Relaxed crystal structures

Zn7Al (P-6m2), relaxed in r2SCAN+rVV10:
{"group": "P-6m2", "cell": {"a": 5.216, "c": 4.936}, "sites": [["Zn", "1a", 0, 0, 0], ["Zn", "3j", 0.5005, 0.4995, 0], ["Zn", "3k", 0.8333, 0.1667, 0.5], ["Al", "1d", "1/3", "2/3", 0.5]]}

Zn (P63/mmc), relaxed in vdW-DF-cx:
{"group": "P6_3/mmc", "cell": {"a": 2.628, "c": 4.784}, "sites": [["Zn", "2c", "1/3", "2/3", 0.25]]}

NiZn5 (P-62m), relaxed in r2SCAN+rVV10:
{"group": "P-62m", "cell": {"a": 4.612, "c": 4.185}, "sites": [["Ni", "1a", 0, 0, 0], ["Zn", "2c", "1/3", "2/3", 0], ["Zn", "3g", 0.3226, 0, 0.5]]}

CuZn5 (P-62m), relaxed in r2SCAN+rVV10:
{"group": "P-62m", "cell": {"a": 4.665, "c": 4.206}, "sites": [["Cu", "1a", 0, 0, 0], ["Zn", "2c", "1/3", "2/3", 0], ["Zn", "3g", 0.3267, 0, 0.5]]}

V3Co (Pm-3n), relaxed in r2SCAN+rVV10:
{"group": "Pm-3n", "cell": {"a": 4.604}, "sites": [["V", "6c", 0.25, 0, 0.5], ["Co", "2a", 0, 0, 0]]}
